Relaxed surfaces of Ba2Cu2HfSe5 (C2/m)

Miller indices refer to the conventional cell with roughly a = 14.1 Å, b = 4.1 Å, c = 9.6 Å, beta = 115.8°. A slab's termination, or an adsorbate's site, needn't be the most stable one. Unless it was free, the lattice is the bulk crystal's, which may come from another functional.

A (10-1) slab (6 Ba, 6 Cu, 3 Hf and 15 Se atoms), relaxed in r2SCAN:
30
Lattice="4.1146 0 0 0 13.1877 0 0 0 29.4208" pbc="T T F"
Cu 0 6.458 8.412
Se 0 4.134 8.648
Se 2.057 7.571 8.617
Se 2.057 11.869 9.841
Hf 2.057 5.199 10.08
Ba 0 1.039 10.159
Ba 0 9.492 10.371
Se 2.057 3.006 11.615
Se 0 6.38 11.626
Cu 0 4.084 12.293
Cu 2.057 11.923 12.266
Se 2.057 9.635 13.194
Se 0 12.918 13.253
Ba 2.057 6.466 14.446
Se 0 4.084 14.71
Hf 0 10.678 14.71
Ba 2.057 1.702 14.975
Se 0 8.438 16.167
Se 2.057 11.72 16.227
Cu 0 4.084 17.128
Cu 2.057 9.432 17.155
Se 0 1.787 17.795
Se 2.057 5.161 17.806
Ba 0 11.864 19.05
Hf 2.057 2.969 19.341
Ba 0 7.128 19.262
Se 2.057 9.486 19.58
Se 2.057 0.597 20.804
Se 0 4.034 20.773
Cu 0 1.71 21.009

A (31-1) slab (8 Ba, 8 Cu, 4 Hf and 20 Se atoms), relaxed in r2SCAN:
40
Lattice="9.3408 0 0 3.5531 8.6824 0 0 0 27.3452" pbc="T T F"
Se 3.25 2.31 8.444
Se 7.362 6.809 8.547
Cu 2.576 0.097 8.601
Ba 4.717 5.123 8.608
Se 3.827 8.623 9.06
Se 7.612 3.033 9.278
Ba 9.851 8.556 9.374
Hf 10.163 2.448 9.473
Se 10.791 5.277 9.503
Cu 8.392 5.206 10.093
Cu 3.451 2.505 10.876
Ba 5.781 7.548 11.626
Se 4.423 4.611 11.737
Se 4.72 0.746 11.997
Se 1.252 2.447 11.998
Hf 11.138 5.247 12.113
Se 8.487 5.566 12.516
Se 11.772 7.814 12.478
Ba 7.193 2.576 12.58
Cu 9.478 7.664 13.202
Cu 4.394 5.106 14.143
Ba 3.126 1.511 14.765
Se 5.385 7.204 14.83
Se 2.1 4.956 14.867
Hf 12.075 7.524 15.232
Se 9.067 1.641 15.348
Se 5.599 3.342 15.348
Se 9.449 8.159 15.609
Ba 8.091 5.222 15.72
Cu 6.868 1.582 16.47
Cu 5.48 7.564 17.253
Se 3.081 7.493 17.842
Hf 9.497 1.64 17.872
Ba 4.021 4.214 17.971
Se 2.706 1.055 18.067
Se 10.045 4.147 18.285
Cu 7.743 3.991 18.744
Ba 9.155 7.647 18.738
Se 6.51 5.961 18.798
Se 7.069 1.778 18.901

A (51-3) slab (10 Ba, 10 Cu, 5 Hf and 25 Se atoms), relaxed in r2SCAN:
50
Lattice="9.3408 0 0 -0.0719 12.4789 0 0 0 25.3981" pbc="T T F"
Se 7.767 8.662 7.813
Se 0.587 11.878 8.011
Ba 4.099 0.08 8.085
Se 5.373 2.899 8.066
Cu 7.85 10.893 8.489
Se 3.365 9.563 8.605
Ba 7.35 5.3 8.726
Hf 0.788 9.084 8.853
Se 1.031 6.511 9.228
Cu 3.177 7.375 9.251
Cu 6.629 2.072 9.957
Se 9.011 2.784 10.072
Ba 3.04 3.636 10.13
Se 6.61 12.09 10.069
Hf 0.027 0.167 10.441
Se 4.822 6.193 10.372
Cu 2.568 10.504 10.745
Se 2.67 0.489 10.928
Ba 6.308 8.877 10.87
Se 0.237 9.9 11.233
Se 5.817 2.948 12.21
Se 8.141 6.079 12.292
Ba 2.131 6.913 12.38
Cu 5.836 5.36 12.452
Hf 8.435 3.387 12.699
Se 3.728 9.626 12.699
Cu 1.692 1.413 12.946
Ba 5.325 12.339 13.018
Se 8.728 0.694 13.106
Se 1.712 3.825 13.188
Se 7.219 9.352 14.165
Se 4.858 6.284 14.47
Ba 1.149 10.375 14.528
Cu 4.888 8.748 14.654
Se 2.706 0.58 15.026
Hf 7.502 6.606 14.957
Ba 4.488 3.137 15.269
Se 7.858 3.989 15.326
Se 0.847 7.161 15.329
Cu 0.9 4.701 15.441
Cu 4.279 11.877 16.147
Se 6.497 0.262 16.17
Hf 6.668 10.168 16.545
Ba 0.178 1.473 16.672
Se 4.091 9.689 16.793
Cu 8.947 8.359 16.909
Se 2.155 3.874 17.332
Ba 3.43 6.693 17.313
Se 6.869 7.374 17.387
Se 9.03 10.59 17.585

A (111) slab (8 Ba, 8 Cu, 4 Hf and 20 Se atoms), relaxed in r2SCAN:
40
Lattice="7.3586 0 0 2.8484 10.0383 0 0 0 29.8093" pbc="T T F"
Se 6.417 3.669 8.366
Se 4.217 0.649 8.521
Ba 2.13 4.038 9.358
Se 7.978 6.83 9.502
Cu 8.386 9.128 9.729
Ba 5.209 8.502 9.982
Hf 5.718 1.954 10.076
Cu 6.287 5.153 10.298
Se 7.082 0.068 11.212
Se 4.313 5.902 11.564
Se 3.766 2.421 11.709
Se 7.386 3.666 11.979
Ba 8.673 6.684 12.647
Cu 5.219 0.737 12.784
Se 6.458 8.959 12.916
Hf 5.179 4.031 13.344
Cu 4.969 7.144 13.594
Ba 1.491 1.184 13.773
Se 2.748 4.34 14.701
Se 5.8 1.88 14.868
Se 3.165 8.185 14.942
Se 6.217 5.725 15.108
Ba 7.474 8.881 16.036
Cu 3.996 2.92 16.215
Hf 3.786 6.034 16.465
Se 2.507 1.106 16.893
Cu 3.747 9.328 17.026
Ba 7.651 3.38 17.162
Se 8.938 6.398 17.83
Se 5.199 7.644 18.1
Se 4.652 4.163 18.245
Se 9.241 9.997 18.597
Cu 2.678 4.912 19.511
Hf 3.248 8.111 19.733
Ba 3.757 1.563 19.828
Cu 0.579 0.936 20.08
Se 0.987 3.234 20.307
Ba 6.835 6.027 20.451
Se 4.749 9.415 21.288
Se 2.549 6.396 21.444
